Relaxed structures: P-31c Ti3O(0001) on F-43m GaSb(110)

5 cells of Ti3O(0001) on 4 of GaSb(110), with [1-100] along [1-10]; the film is strained by −2.7% and −4.7% in the plane and +2.4% along its normal. The learned potential PET-MAD placed the film on the substrate, for up to three pairs of terminations. DFT then relaxed up to 6 Å on each side of the interface, with the rest of the substrate held and the rest of the film rigid, and the same atoms of each slab alone.

The interface (44 Ga, 30 O, 44 Sb and 90 Ti atoms), relaxed in r2SCAN+rVV10:
208
Lattice="-8.6404 0 0 -4.3202 -12.2194 0 0 0 50.4" pbc="T T F"
Sb -10.806 -10.483 6.643
Sb -6.486 -10.483 6.643
Sb -6.486 -4.373 6.643
Sb -2.166 -4.373 6.643
Ga -8.648 -11.761 7.423
Ga -4.328 -11.761 7.423
Ga -8.648 -5.651 7.423
Ga -4.328 -5.651 7.423
Ga -10.796 -9.193 8.981
Ga -6.476 -9.193 8.981
Ga -6.476 -3.083 8.981
Ga -2.156 -3.083 8.981
Sb -8.637 -7.652 9.109
Sb -4.317 -7.652 9.109
Sb -8.637 -1.542 9.109
Sb -4.317 -1.542 9.109
Sb -10.797 -10.667 11.216
Sb -6.477 -10.667 11.216
Sb -6.477 -4.557 11.216
Sb -2.157 -4.557 11.216
Ga -8.637 -12.205 11.252
Ga -4.317 -12.205 11.252
Ga -8.637 -6.095 11.252
Ga -4.317 -6.095 11.252
Ga -10.801 -9.165 13.397
Ga -6.48 -9.165 13.397
Sb -8.64 -7.637 13.397
Sb -4.32 -7.637 13.397
Ga -6.48 -3.055 13.397
Ga -2.16 -3.055 13.397
Sb -8.64 -1.527 13.397
Sb -4.32 -1.527 13.397
Sb -10.8 -10.692 15.558
Sb -6.48 -10.692 15.558
Ga -8.64 -6.11 15.558
Ga -4.32 -6.11 15.558
Sb -6.48 -4.582 15.558
Sb -2.16 -4.582 15.558
Ga -4.32 0 15.558
Ga 0 0 15.558
Ga -10.801 -9.165 17.718
Ga -6.48 -9.165 17.718
Sb -8.64 -7.637 17.718
Sb -4.32 -7.637 17.718
Ga -6.48 -3.055 17.718
Ga -2.16 -3.055 17.718
Sb -8.64 -1.527 17.718
Sb -4.32 -1.527 17.718
Sb -10.8 -10.692 19.878
Sb -6.48 -10.692 19.878
Ga -8.64 -6.11 19.878
Ga -4.32 -6.11 19.878
Sb -6.48 -4.582 19.878
Sb -2.16 -4.582 19.878
Ga -4.32 0 19.878
Ga 0 0 19.878
Ga -10.801 -9.165 22.038
Ga -6.48 -9.165 22.038
Sb -8.64 -7.637 22.038
Sb -4.32 -7.637 22.038
Ga -6.48 -3.055 22.038
Ga -2.16 -3.055 22.038
Sb -8.64 -1.527 22.038
Sb -4.32 -1.527 22.038
Sb -6.498 -10.807 24.128
Ga -4.328 -5.98 24.106
Sb -10.8 -10.748 24.182
Ga -8.658 -6.065 24.18
Sb -6.505 -4.519 24.221
Sb -2.163 -4.512 24.231
Ga -8.633 -0.063 24.224
Ga -4.343 -0.087 24.252
Ga -6.438 -9.13 26.102
Ga -10.829 -9.12 26.242
Sb -4.322 -7.592 26.165
Sb -8.623 -7.66 26.276
Ga -6.432 -3.038 26.436
Sb -8.67 -1.579 26.417
Ga -2.214 -3.093 26.492
Sb -4.316 -1.446 26.55
Sb -10.957 -10.404 28.554
Sb -6.266 -9.981 28.624
Ga -8.597 -6.499 28.62
Sb -2.099 -4.765 28.596
Sb -6.358 -4.668 28.553
Ga -0.097 -0.145 28.598
Ga -4.876 -7.447 28.715
Ga -4.524 -0.03 28.806
Ti -8.475 -3.79 30.624
Ti -4.225 -10.951 30.745
Ti -8.476 -8.621 30.673
Ti -11.395 -8.526 30.794
Ti -7.028 -6.234 30.818
Ti -4.166 -5.955 30.796
Ti -7.063 -1.245 30.813
Ti -7.129 -11.159 30.883
Ti -5.541 -8.498 30.932
Ti -9.901 -6.175 30.908
Ti -5.603 -3.538 30.942
Ti -1.244 -1.281 30.892
Ti -9.863 -11.12 30.974
Ti -2.732 -3.553 30.963
Ti -4.133 -1.24 31.08
Ti -9.949 -9.309 33.024
Ti -7.022 -9.331 33.026
Ti -7.029 -4.454 33.035
Ti -11.39 -11.782 33.075
Ti -5.606 -11.769 33.079
Ti -4.146 -9.349 33.111
Ti -8.465 -6.932 33.083
Ti -5.587 -6.853 33.103
Ti -2.743 -6.872 33.061
Ti -9.935 -4.433 33.058
Ti -4.157 -4.391 33.144
Ti -8.471 -2.076 33.056
Ti -5.646 -1.951 33.149
Ti -8.481 -11.74 33.241
Ti -2.679 -1.963 33.185
O -11.357 -10.147 34.375
O -5.599 -10.143 34.373
O -9.929 -7.708 34.355
O -7.033 -7.721 34.365
O -2.711 -5.264 34.381
O -5.606 -5.247 34.383
O -7.057 -2.841 34.387
O -1.254 -2.833 34.397
O -5.633 -0.353 34.426
O -2.693 -0.351 34.438
Ti -8.477 -8.54 35.643
Ti -9.963 -10.964 35.704
Ti -7.004 -10.959 35.707
Ti -4.158 -10.954 35.668
Ti -11.339 -8.524 35.68
Ti -5.621 -8.524 35.68
Ti -9.94 -6.097 35.679
Ti -7.019 -6.095 35.681
Ti -4.156 -6.077 35.665
Ti -8.474 -3.655 35.673
Ti -5.626 -3.645 35.689
Ti -2.691 -3.649 35.693
Ti -7.034 -1.205 35.693
Ti -4.159 -1.187 35.687
Ti -1.284 -1.201 35.696
Ti -11.361 -11.744 37.925
Ti -8.496 -11.73 37.916
Ti -5.589 -11.73 37.918
Ti -9.909 -9.287 37.918
Ti -7.041 -9.3 37.925
Ti -4.175 -9.286 37.916
Ti -2.721 -6.856 37.925
Ti -8.496 -6.842 37.916
Ti -5.589 -6.843 37.918
Ti -9.909 -4.399 37.918
Ti -7.041 -4.412 37.925
Ti -4.175 -4.399 37.916
Ti -8.496 -1.955 37.916
Ti -5.589 -1.955 37.918
Ti -2.721 -1.968 37.925
O -8.481 -10.105 39.208
O -5.603 -10.107 39.22
O -9.923 -7.663 39.22
O -4.161 -7.661 39.208
O -8.481 -5.217 39.208
O -5.603 -5.219 39.22
O -4.161 -2.773 39.208
O -1.282 -2.775 39.22
O -8.481 -0.329 39.208
O -5.603 -0.332 39.22
Ti -9.909 -10.922 40.489
Ti -7.043 -10.921 40.481
Ti -4.172 -10.926 40.496
Ti -11.364 -8.477 40.481
Ti -8.492 -8.482 40.496
Ti -5.589 -8.478 40.489
Ti -9.909 -6.034 40.489
Ti -7.043 -6.033 40.481
Ti -4.172 -6.038 40.496
Ti -8.492 -3.595 40.496
Ti -5.589 -3.591 40.489
Ti -2.723 -3.589 40.481
Ti -4.172 -1.151 40.496
Ti -7.043 -1.145 40.481
Ti -1.269 -1.147 40.489
Ti -11.325 -11.697 42.761
Ti -8.48 -11.744 42.776
Ti -5.637 -11.7 42.771
Ti -9.957 -9.256 42.771
Ti -7.005 -9.254 42.761
Ti -4.16 -9.3 42.776
Ti -8.48 -6.856 42.776
Ti -5.637 -6.812 42.771
Ti -2.685 -6.81 42.761
Ti -9.957 -4.368 42.771
Ti -7.005 -4.366 42.761
Ti -4.16 -4.412 42.776
Ti -8.48 -1.968 42.776
Ti -5.637 -1.924 42.771
Ti -2.684 -1.922 42.761
O -11.367 -10.072 43.762
O -5.598 -10.068 43.759
O -9.918 -7.624 43.759
O -7.047 -7.628 43.762
O -5.598 -5.181 43.759
O -2.727 -5.184 43.762
O -7.047 -2.74 43.762
O -1.277 -2.737 43.759
O -5.598 -0.293 43.759
O -2.727 -0.296 43.762

The strained slab of P-31c Ti3O(0001) alone (30 O and 90 Ti atoms), relaxed in r2SCAN+rVV10:
120
Lattice="-8.6404 0 0 -4.3202 -12.2194 0 0 0 25.92" pbc="T T F"
Ti -9.899 -11.001 6.519
Ti -7.08 -11.01 6.53
Ti -11.401 -8.566 6.53
Ti -5.579 -8.556 6.519
Ti -9.9 -6.113 6.518
Ti -7.08 -6.123 6.533
Ti -5.579 -3.668 6.516
Ti -2.759 -3.678 6.532
Ti -7.08 -1.235 6.533
Ti -1.259 -1.225 6.519
Ti -4.171 -11.003 6.555
Ti -8.491 -8.56 6.557
Ti -4.171 -6.116 6.557
Ti -8.492 -3.672 6.555
Ti -4.171 -1.229 6.558
Ti -11.336 -11.768 8.733
Ti -5.643 -11.768 8.735
Ti -9.963 -9.324 8.735
Ti -7.016 -9.325 8.733
Ti -5.643 -6.88 8.735
Ti -2.696 -6.881 8.733
Ti -9.963 -4.436 8.735
Ti -7.016 -4.437 8.733
Ti -5.643 -1.992 8.735
Ti -2.696 -1.993 8.734
Ti -8.489 -11.78 8.774
Ti -4.169 -9.336 8.775
Ti -8.489 -6.892 8.775
Ti -4.169 -4.448 8.774
Ti -8.489 -2.004 8.775
O -11.376 -10.158 10.049
O -5.605 -10.159 10.047
O -9.925 -7.715 10.047
O -7.056 -7.714 10.049
O -5.605 -5.271 10.047
O -2.736 -5.27 10.049
O -7.056 -2.826 10.049
O -1.285 -2.828 10.047
O -5.605 -0.384 10.047
O -2.736 -0.382 10.049
Ti -9.957 -10.982 11.347
Ti -7.028 -10.98 11.349
Ti -4.168 -10.982 11.327
Ti -11.349 -8.536 11.35
Ti -8.488 -8.538 11.328
Ti -5.636 -8.538 11.347
Ti -9.957 -6.095 11.347
Ti -7.028 -6.093 11.349
Ti -4.168 -6.094 11.328
Ti -8.488 -3.65 11.327
Ti -5.637 -3.65 11.347
Ti -2.708 -3.649 11.35
Ti -7.028 -1.205 11.349
Ti -4.168 -1.206 11.328
Ti -1.316 -1.207 11.347
Ti -11.371 -11.75 13.582
Ti -8.505 -11.736 13.572
Ti -5.598 -11.736 13.575
Ti -9.918 -9.293 13.575
Ti -7.051 -9.306 13.582
Ti -4.185 -9.292 13.572
Ti -2.73 -6.862 13.582
Ti -8.505 -6.848 13.572
Ti -5.598 -6.849 13.575
Ti -9.918 -4.405 13.575
Ti -7.051 -4.418 13.582
Ti -4.185 -4.404 13.572
Ti -8.505 -1.961 13.572
Ti -5.598 -1.961 13.575
Ti -2.73 -1.974 13.582
O -8.49 -10.111 14.865
O -5.612 -10.113 14.877
O -9.932 -7.669 14.877
O -4.17 -7.667 14.865
O -8.49 -5.223 14.865
O -5.612 -5.225 14.877
O -4.17 -2.779 14.865
O -1.292 -2.781 14.877
O -8.49 -0.335 14.865
O -5.612 -0.338 14.877
Ti -9.919 -10.928 16.146
Ti -7.053 -10.927 16.138
Ti -11.373 -8.483 16.138
Ti -5.599 -8.484 16.146
Ti -9.919 -6.04 16.146
Ti -7.053 -6.039 16.138
Ti -5.599 -3.596 16.146
Ti -2.733 -3.595 16.138
Ti -7.053 -1.151 16.138
Ti -1.278 -1.153 16.146
Ti -4.182 -10.932 16.153
Ti -8.502 -8.488 16.153
Ti -4.182 -6.045 16.153
Ti -8.502 -3.601 16.153
Ti -4.182 -1.157 16.153
Ti -11.335 -11.703 18.418
Ti -8.49 -11.75 18.433
Ti -5.647 -11.706 18.428
Ti -9.967 -9.262 18.428
Ti -7.014 -9.259 18.418
Ti -4.17 -9.306 18.433
Ti -8.49 -6.862 18.433
Ti -5.647 -6.818 18.428
Ti -2.694 -6.816 18.418
Ti -9.967 -4.374 18.428
Ti -7.014 -4.372 18.418
Ti -4.17 -4.418 18.433
Ti -8.49 -1.974 18.433
Ti -5.647 -1.93 18.428
Ti -2.694 -1.928 18.418
O -11.377 -10.078 19.419
O -5.607 -10.074 19.416
O -9.927 -7.63 19.416
O -7.057 -7.634 19.419
O -5.607 -5.186 19.416
O -2.736 -5.19 19.419
O -7.057 -2.746 19.419
O -1.287 -2.743 19.416
O -5.607 -0.299 19.416
O -2.736 -0.302 19.419

The interface (44 Ga, 30 O, 44 Sb and 90 Ti atoms), relaxed in r2SCAN+rVV10:
208
Lattice="-8.6404 0 0 -4.3202 -12.2194 0 0 0 50.4" pbc="T T F"
Sb -10.806 -10.483 6.521
Sb -6.486 -10.483 6.521
Sb -6.486 -4.373 6.521
Sb -2.166 -4.373 6.521
Ga -8.648 -11.761 7.301
Ga -4.328 -11.761 7.301
Ga -8.648 -5.651 7.301
Ga -4.328 -5.651 7.301
Ga -10.796 -9.193 8.859
Ga -6.476 -9.193 8.859
Ga -6.476 -3.083 8.859
Ga -2.156 -3.083 8.859
Sb -8.637 -7.652 8.987
Sb -4.317 -7.652 8.987
Sb -8.637 -1.542 8.987
Sb -4.317 -1.542 8.987
Ga -8.637 -12.205 11.13
Ga -4.317 -12.205 11.13
Sb -10.797 -10.667 11.094
Sb -6.477 -10.667 11.094
Ga -8.637 -6.095 11.13
Ga -4.317 -6.095 11.13
Sb -6.477 -4.557 11.094
Sb -2.157 -4.557 11.094
Ga -10.801 -9.165 13.276
Ga -6.48 -9.165 13.276
Sb -8.64 -7.637 13.276
Sb -4.32 -7.637 13.276
Ga -6.48 -3.055 13.276
Ga -2.16 -3.055 13.276
Sb -8.64 -1.527 13.276
Sb -4.32 -1.527 13.276
Sb -10.8 -10.692 15.436
Sb -6.48 -10.692 15.436
Ga -8.64 -6.11 15.436
Ga -4.32 -6.11 15.436
Sb -6.48 -4.582 15.436
Sb -2.16 -4.582 15.436
Ga -4.32 0 15.436
Ga 0 0 15.436
Ga -10.801 -9.165 17.596
Ga -6.48 -9.165 17.596
Sb -8.64 -7.637 17.596
Sb -4.32 -7.637 17.596
Ga -6.48 -3.055 17.596
Ga -2.16 -3.055 17.596
Sb -8.64 -1.527 17.596
Sb -4.32 -1.527 17.596
Sb -10.8 -10.692 19.756
Sb -6.48 -10.692 19.756
Ga -8.64 -6.11 19.756
Ga -4.32 -6.11 19.756
Sb -6.48 -4.582 19.756
Sb -2.16 -4.582 19.756
Ga -4.32 0 19.756
Ga 0 0 19.756
Ga -10.801 -9.165 21.916
Ga -6.48 -9.165 21.916
Sb -8.64 -7.637 21.916
Sb -4.32 -7.637 21.916
Ga -6.48 -3.055 21.916
Ga -2.16 -3.055 21.916
Sb -8.64 -1.527 21.916
Sb -4.32 -1.527 21.916
Ga -8.639 -12.09 23.955
Sb -6.502 -4.676 24.024
Sb -2.137 -4.676 24.024
Ga -4.319 -12.13 24.059
Sb -10.792 -10.598 24.126
Sb -6.487 -10.598 24.125
Ga -8.64 -6.217 24.143
Ga -4.32 -6.182 24.113
Sb -4.32 -1.626 25.871
Ga -6.541 -2.979 26.003
Ga -2.099 -2.981 26.005
Sb -8.641 -1.45 26.191
Sb -4.32 -7.763 26.277
Ga -10.68 -9.133 26.382
Ga -6.6 -9.134 26.38
Sb -8.639 -7.438 26.512
Ga -4.321 -5.811 27.975
Ga -4.319 -0.185 27.965
Sb -6.3 -4.162 28.322
Sb -2.335 -4.171 28.322
Sb -10.709 -10.911 28.386
Sb -6.569 -10.912 28.385
Ga -8.639 -0.411 28.65
Ga -8.633 -5.657 28.65
O -4.319 -1.149 29.731
O -8.639 -8.435 29.931
O -4.324 -6.303 29.886
O -8.639 -3.4 29.985
O -4.319 -10.632 30.113
Ti -8.637 -11.738 30.923
Ti -10.056 -9.257 30.9
Ti -7.227 -9.262 30.899
Ti -4.319 -4.446 30.888
Ti -5.744 -1.96 30.866
Ti -2.896 -1.96 30.867
Ti -11.586 -11.688 31.02
Ti -5.694 -11.688 31.02
Ti -10.001 -4.407 30.966
Ti -7.28 -4.41 30.968
Ti -8.64 -6.866 31.078
Ti -5.763 -6.864 31.072
Ti -2.88 -6.861 31.069
Ti -8.637 -1.889 31.055
Ti -4.314 -9.183 31.215
Ti -8.639 -10.052 33.201
Ti -10.107 -7.612 33.239
Ti -7.174 -7.613 33.244
Ti -5.783 -5.142 33.187
Ti -2.856 -5.142 33.188
Ti -7.164 -2.696 33.2
Ti -4.318 -2.718 33.153
Ti -1.473 -2.694 33.199
Ti -5.777 -0.276 33.165
Ti -2.862 -0.276 33.167
Ti -11.483 -10.035 33.256
Ti -5.793 -10.032 33.252
Ti -4.319 -7.552 33.332
Ti -8.64 -5.142 33.259
Ti -8.639 -0.239 33.298
O -10.056 -10.887 34.508
O -7.22 -10.887 34.508
O -11.514 -8.42 34.544
O -5.763 -8.42 34.543
O -10.08 -5.975 34.517
O -7.198 -5.973 34.518
O -5.742 -3.531 34.493
O -2.895 -3.531 34.495
O -7.182 -1.093 34.517
O -1.454 -1.093 34.516
Ti -11.506 -11.693 35.814
Ti -8.639 -11.677 35.802
Ti -5.771 -11.692 35.814
Ti -10.091 -9.248 35.814
Ti -7.186 -9.249 35.814
Ti -4.319 -9.233 35.802
Ti -8.639 -6.789 35.802
Ti -5.771 -6.804 35.814
Ti -2.865 -6.806 35.814
Ti -10.091 -4.36 35.814
Ti -7.186 -4.362 35.814
Ti -4.319 -4.346 35.802
Ti -8.639 -1.902 35.802
Ti -5.771 -1.916 35.814
Ti -2.865 -1.918 35.814
Ti -11.518 -10.051 38.067
Ti -8.652 -10.037 38.057
Ti -5.745 -10.038 38.06
Ti -10.065 -7.594 38.06
Ti -7.197 -7.607 38.067
Ti -4.332 -7.593 38.057
Ti -2.877 -5.163 38.067
Ti -8.652 -5.15 38.057
Ti -5.745 -5.15 38.06
Ti -7.197 -2.719 38.067
Ti -4.332 -2.706 38.057
Ti -1.425 -2.706 38.06
Ti -8.652 -0.262 38.057
Ti -5.745 -0.262 38.06
Ti -2.877 -0.275 38.067
O -4.318 -10.857 39.349
O -8.638 -8.413 39.349
O -4.318 -5.969 39.349
O -8.638 -3.525 39.349
O -4.318 -1.081 39.349
O -10.08 -10.859 39.361
O -5.76 -8.415 39.361
O -10.08 -5.971 39.361
O -5.76 -3.527 39.361
O -1.44 -1.083 39.361
Ti -11.52 -11.672 40.622
Ti -8.651 -11.674 40.633
Ti -5.749 -11.676 40.629
Ti -10.069 -9.232 40.629
Ti -7.199 -9.228 40.622
Ti -4.33 -9.23 40.633
Ti -8.651 -6.787 40.633
Ti -5.749 -6.788 40.629
Ti -2.879 -6.784 40.622
Ti -10.069 -4.344 40.629
Ti -7.199 -4.34 40.622
Ti -4.33 -4.343 40.633
Ti -8.651 -1.899 40.633
Ti -5.749 -1.9 40.629
Ti -2.879 -1.897 40.622
Ti -11.484 -10.019 42.869
Ti -8.666 -10.02 42.876
Ti -5.758 -9.982 42.871
Ti -7.164 -7.575 42.869
Ti -4.346 -7.576 42.876
Ti -10.078 -7.538 42.871
Ti -8.666 -5.132 42.876
Ti -5.758 -5.094 42.871
Ti -2.844 -5.131 42.869
Ti -7.164 -2.687 42.869
Ti -4.346 -2.689 42.876
Ti -1.438 -2.65 42.871
Ti -8.666 -0.245 42.876
Ti -5.758 -0.206 42.871
Ti -2.843 -0.243 42.869
O -10.077 -10.809 43.912
O -5.757 -8.365 43.912
O -10.077 -5.921 43.912
O -5.757 -3.477 43.912
O -1.436 -1.033 43.912

The strained slab of P-31c Ti3O(0001) alone (30 O and 90 Ti atoms), relaxed in r2SCAN+rVV10:
120
Lattice="-8.6404 0 0 -4.3202 -12.2194 0 0 0 28" pbc="T T F"
O -4.32 -10.871 7.027
O -8.64 -8.427 7.027
O -4.319 -5.983 7.027
O -8.64 -3.54 7.027
O -4.32 -1.096 7.027
Ti -5.729 -11.674 8.048
Ti -10.049 -9.23 8.048
Ti -5.729 -6.786 8.048
Ti -10.049 -4.342 8.048
Ti -5.729 -1.899 8.048
Ti -11.554 -11.68 8.051
Ti -8.636 -11.696 8.07
Ti -4.316 -9.252 8.07
Ti -7.234 -9.236 8.051
Ti -8.636 -6.808 8.07
Ti -2.913 -6.793 8.051
Ti -4.315 -4.364 8.07
Ti -7.234 -4.349 8.051
Ti -8.636 -1.921 8.07
Ti -2.914 -1.905 8.05
Ti -11.5 -10.018 10.276
Ti -8.639 -10.015 10.303
Ti -5.778 -10.017 10.275
Ti -10.098 -7.573 10.275
Ti -7.179 -7.574 10.276
Ti -4.319 -7.571 10.303
Ti -8.639 -5.127 10.303
Ti -5.778 -5.129 10.274
Ti -2.859 -5.13 10.276
Ti -7.18 -2.686 10.276
Ti -4.319 -2.683 10.303
Ti -1.458 -2.685 10.274
Ti -8.639 -0.24 10.303
Ti -5.778 -0.241 10.274
Ti -2.86 -0.242 10.276
O -10.077 -10.844 11.581
O -7.201 -10.843 11.581
O -11.521 -8.399 11.581
O -5.756 -8.4 11.581
O -10.076 -5.956 11.581
O -7.201 -5.955 11.581
O -5.756 -3.512 11.581
O -2.881 -3.511 11.581
O -7.201 -1.067 11.581
O -1.436 -1.068 11.581
Ti -11.505 -11.667 12.879
Ti -8.638 -11.651 12.867
Ti -5.77 -11.665 12.879
Ti -10.091 -9.221 12.879
Ti -7.185 -9.223 12.879
Ti -4.318 -9.207 12.867
Ti -8.638 -6.763 12.867
Ti -5.77 -6.777 12.879
Ti -2.865 -6.779 12.879
Ti -10.091 -4.333 12.879
Ti -7.185 -4.335 12.879
Ti -4.318 -4.319 12.867
Ti -8.638 -1.875 12.867
Ti -5.77 -1.89 12.879
Ti -2.865 -1.891 12.879
Ti -11.517 -10.024 15.132
Ti -8.651 -10.011 15.122
Ti -5.744 -10.011 15.125
Ti -10.065 -7.567 15.125
Ti -7.197 -7.581 15.132
Ti -4.331 -7.567 15.122
Ti -8.651 -5.123 15.122
Ti -5.744 -5.123 15.125
Ti -2.877 -5.137 15.132
Ti -7.197 -2.693 15.132
Ti -4.331 -2.679 15.122
Ti -1.424 -2.679 15.125
Ti -8.651 -0.235 15.122
Ti -5.744 -0.236 15.125
Ti -2.877 -0.249 15.132
O -10.08 -10.832 16.427
O -4.317 -10.83 16.415
O -8.638 -8.386 16.415
O -5.759 -8.388 16.427
O -10.08 -5.944 16.427
O -4.317 -5.942 16.415
O -8.638 -3.499 16.415
O -5.759 -3.501 16.427
O -4.317 -1.055 16.415
O -1.439 -1.057 16.427
Ti -11.519 -11.646 17.687
Ti -8.65 -11.648 17.698
Ti -5.748 -11.649 17.694
Ti -10.068 -9.205 17.694
Ti -7.199 -9.202 17.687
Ti -4.33 -9.204 17.698
Ti -8.65 -6.76 17.698
Ti -5.748 -6.761 17.694
Ti -2.879 -6.758 17.687
Ti -10.068 -4.317 17.694
Ti -7.199 -4.314 17.687
Ti -4.33 -4.316 17.698
Ti -8.65 -1.872 17.698
Ti -5.748 -1.874 17.694
Ti -2.879 -1.87 17.687
Ti -11.483 -9.992 19.934
Ti -8.666 -9.994 19.942
Ti -5.758 -9.955 19.936
Ti -4.346 -7.55 19.942
Ti -10.078 -7.511 19.936
Ti -7.163 -7.549 19.934
Ti -8.666 -5.106 19.942
Ti -5.758 -5.068 19.936
Ti -2.843 -5.105 19.934
Ti -7.163 -2.661 19.934
Ti -4.346 -2.662 19.942
Ti -1.437 -2.624 19.936
Ti -8.666 -0.218 19.942
Ti -5.758 -0.18 19.936
Ti -2.843 -0.217 19.934
O -10.076 -10.782 20.977
O -5.756 -8.338 20.977
O -10.076 -5.894 20.977
O -5.756 -3.45 20.977
O -1.436 -1.007 20.977
